Relaxed structures: I4/mmm MoSi2(101) on P4mm PbTiO3(100)

5 cells of MoSi2(101) on 4 of PbTiO3(100), with [10-1] along [001]; the film is strained by −2.1% and −2.5% in the plane and +1.1% along its normal. The learned potential PET-MAD placed the film on the substrate, for up to three pairs of terminations. DFT then relaxed up to 6 Å on each side of the interface, with the rest of the substrate held and the rest of the film rigid, and the same atoms of each slab alone.

The strained slab of I4/mmm MoSi2(101) alone (20 Mo and 40 Si atoms), relaxed in r2SCAN+rVV10:
60
Lattice="0 8.2659 0 -7.7907 -4.1329 0 0 0 24" pbc="T T F"
Si -5.606 0.101 6.605
Si -2.49 0.101 6.605
Si -7.164 4.234 6.605
Si -4.048 4.234 6.605
Si -0.932 4.234 6.605
Mo -7.18 -1.639 7.555
Mo -4.064 -1.639 7.555
Mo -5.622 2.494 7.555
Mo -2.506 2.494 7.555
Mo -0.947 6.627 7.555
Si -7.179 0.753 8.464
Si -4.063 0.753 8.464
Si -0.946 0.753 8.464
Si -5.621 4.886 8.464
Si -2.504 4.886 8.464
Si -5.615 -1.024 9.474
Si -2.499 -1.024 9.474
Si -7.173 3.109 9.474
Si -4.057 3.109 9.474
Si -0.941 3.109 9.474
Mo -7.178 -2.8 10.504
Mo -5.62 1.333 10.504
Mo -2.504 1.333 10.504
Mo -4.062 5.466 10.504
Mo -0.945 5.466 10.504
Si -7.177 -0.44 11.494
Si -4.061 -0.44 11.494
Si -0.944 -0.44 11.494
Si -5.619 3.693 11.494
Si -2.502 3.693 11.494
Si -5.62 -2.215 12.494
Si -7.178 1.918 12.494
Si -4.062 1.917 12.494
Si -0.945 1.917 12.494
Si -2.504 6.05 12.494
Mo -5.62 0.143 13.474
Mo -2.503 0.143 13.474
Mo -7.178 4.276 13.474
Mo -4.062 4.276 13.474
Mo -0.945 4.276 13.474
Si -7.177 -1.618 14.5
Si -4.061 -1.619 14.5
Si -5.619 2.514 14.5
Si -2.502 2.514 14.5
Si -0.944 6.647 14.5
Si -7.177 0.753 15.496
Si -4.061 0.753 15.496
Si -0.944 0.753 15.496
Si -5.619 4.886 15.496
Si -2.502 4.886 15.496
Mo -5.617 -0.997 16.404
Mo -2.501 -0.997 16.404
Mo -7.175 3.136 16.404
Mo -4.059 3.136 16.404
Mo -0.943 3.136 16.404
Si -7.179 -2.764 17.376
Si -5.62 1.369 17.376
Si -2.504 1.369 17.376
Si -4.062 5.502 17.376
Si -0.946 5.502 17.376

The interface (20 Mo, 60 O, 20 Pb, 40 Si and 20 Ti atoms), relaxed in r2SCAN+rVV10:
160
Lattice="0 8.2659 0 -7.7907 -4.1329 0 0 0 44.8" pbc="T T F"
O -7.788 -1.623 7.26
O -3.892 -1.623 7.26
O -7.788 2.51 7.26
O -3.892 2.51 7.26
Ti -5.845 -1.897 7.448
O -5.842 0.468 7.37
O -1.947 0.468 7.37
Ti -5.845 2.236 7.448
Ti -1.95 2.236 7.448
O -5.842 4.601 7.37
O -1.947 4.601 7.37
Ti -1.95 6.369 7.448
Pb -3.896 0.076 9.113
Pb 0 0.076 9.113
Pb -3.896 4.209 9.113
Pb 0 4.209 9.113
O -5.843 -1.621 9.258
O -5.843 2.512 9.258
O -1.948 2.512 9.258
O -1.948 6.645 9.258
Ti -5.849 -1.906 11.243
O -7.79 -1.584 11.221
O -3.894 -1.584 11.221
O -5.844 0.461 11.224
O -1.949 0.462 11.224
Ti -5.849 2.227 11.243
Ti -1.954 2.227 11.243
O -7.79 2.549 11.221
O -3.894 2.549 11.221
O -5.844 4.594 11.224
O -1.949 4.594 11.224
Ti -1.954 6.36 11.243
O -5.843 -1.59 13.157
Pb -3.895 0.016 13.157
Pb 0 0.016 13.157
O -5.843 2.542 13.157
O -1.948 2.542 13.157
Pb -3.895 4.149 13.157
Pb 0 4.149 13.157
O -1.948 6.676 13.157
Ti -5.843 -1.902 15.105
O -3.895 -1.59 15.105
O -5.843 0.443 15.105
O -1.948 0.443 15.105
Ti -5.843 2.231 15.105
Ti -1.948 2.231 15.105
O -3.895 2.542 15.105
O 0 2.542 15.105
O -5.843 4.576 15.105
O -1.948 4.576 15.105
Ti -1.948 6.364 15.105
O 0 6.676 15.105
O -5.843 -1.59 17.052
Pb -3.895 0.016 17.052
Pb 0 0.016 17.052
O -5.843 2.542 17.052
O -1.948 2.542 17.052
Pb -3.895 4.149 17.052
Pb 0 4.149 17.052
O -1.948 6.676 17.052
Ti -5.843 -1.902 19
O -3.895 -1.59 19
O -5.843 0.443 19
O -1.948 0.443 19
Ti -5.843 2.231 19
Ti -1.948 2.231 19
O -3.895 2.542 19
O 0 2.542 19
O -5.843 4.576 19
O -1.948 4.576 19
Ti -1.948 6.364 19
O 0 6.676 19
Pb 0 0.033 20.927
O -5.879 2.544 20.926
Pb -0.001 4.185 20.936
O -1.912 6.677 20.926
O -5.905 -1.606 20.97
Pb -3.866 0.03 20.957
O -1.884 2.525 20.97
Pb -3.926 4.164 20.957
O -3.857 -1.623 22.763
O -5.862 0.414 22.828
Ti -5.858 2.198 22.849
O -3.932 2.509 22.761
O -1.925 4.546 22.825
Ti -1.933 6.33 22.85
O 0 6.666 22.844
Ti -5.832 -1.841 22.889
O -1.917 0.482 22.874
Ti -1.96 2.293 22.89
O -5.873 4.615 22.868
O -7.79 -1.624 23.16
Pb -7.788 -3.846 24.621
Pb -3.842 0.254 24.732
Pb -3.941 4.388 24.735
O -5.445 -1.807 24.909
O -2.352 2.329 24.913
O -5.854 2.474 24.851
O -1.933 6.605 24.854
Pb -7.788 0.359 25.14
Si -5.028 -1.757 26.587
Si -2.775 2.375 26.593
Si -6.054 2.509 26.571
Si -1.727 6.64 26.574
Si -0.001 2.425 27.044
Mo -7.783 -4.092 27.747
Mo -4.588 4.191 27.745
Mo -6.225 0.059 27.811
Mo -3.189 0.057 27.751
Mo -1.562 4.194 27.812
Si -7.79 1.815 28.631
Si -4.675 1.833 28.63
Si -3.107 5.969 28.636
Si -6.166 -2.373 28.731
Si -1.617 1.758 28.732
Si -4.667 -0.556 29.719
Si -1.562 -0.575 29.663
Si -6.223 3.556 29.66
Si -3.123 3.578 29.721
Si -0.004 3.566 29.735
Mo -7.787 -2.938 30.726
Mo -6.226 1.208 30.72
Mo -3.115 1.208 30.73
Mo -4.669 5.341 30.73
Mo -1.56 5.34 30.722
Si -6.23 -1.156 31.712
Si -3.108 -1.155 31.701
Si -7.787 2.976 31.699
Si -4.678 2.976 31.7
Si -1.559 2.977 31.711
Si -7.789 0.62 32.712
Si -4.673 0.62 32.712
Si -1.557 0.62 32.712
Si -6.231 4.753 32.712
Si -3.115 4.753 32.712
Mo -7.789 -1.738 33.691
Mo -4.673 -1.738 33.691
Mo -6.231 2.395 33.691
Mo -3.115 2.394 33.691
Mo -1.557 6.527 33.691
Si -7.788 -4.11 34.718
Si -6.23 0.023 34.718
Si -3.114 0.023 34.718
Si -4.672 4.156 34.718
Si -1.555 4.156 34.718
Si -6.23 -2.348 35.714
Si -7.788 1.785 35.714
Si -4.672 1.785 35.714
Si -1.555 1.785 35.714
Si -3.114 5.918 35.714
Mo -7.787 -0.599 36.622
Mo -4.67 -0.598 36.622
Mo -1.554 -0.599 36.622
Mo -6.228 3.534 36.622
Mo -3.112 3.534 36.622
Si -7.79 -2.965 37.594
Si -6.232 1.168 37.594
Si -3.115 1.168 37.594
Si -4.674 5.301 37.594
Si -1.557 5.301 37.594
